Relaxed crystal structures

RaB2O4 (Pbcn), relaxed in r2SCAN:
{"group": "Pbcn", "cell": {"a": 12.72, "b": 4.444, "c": 7.484}, "sites": [["Ra", "4c", 0, 0.24, 0.25], ["B", "8d", 0.1974, 0.3277, 0.6121], ["O", "8d", 0.0988, 0.2409, 0.5855], ["O", "8d", 0.2156, 0.3594, 0.1301]]}
